Relaxed crystal structures

RhTaO4 (I41md), relaxed in r2SCAN:
{"group": "I4_1md", "cell": {"a": 6.681, "c": 6.031}, "sites": [["Rh", "4a", 0, 0, 0], ["Ta", "4a", 0, 0, 0.5129], ["O", "8b", 0, 0.2984, -0.0099], ["O", "8b", 0, 0.3029, 0.5084]]}

BeTa2SiO8 (I-4m2), relaxed in r2SCAN:
{"group": "I-4m2", "cell": {"a": 6.337, "c": 5.867}, "sites": [["Ta", "2a", 0, 0, 0], ["Ta", "2c", 0, 0.5, 0.25], ["Si", "2b", 0, 0, 0.5], ["Be", "2d", 0, 0.5, 0.75], ["O", "8i", 0.1857, 0, 0.6851], ["O", "8i", 0.3136, 0, 0.0581]]}
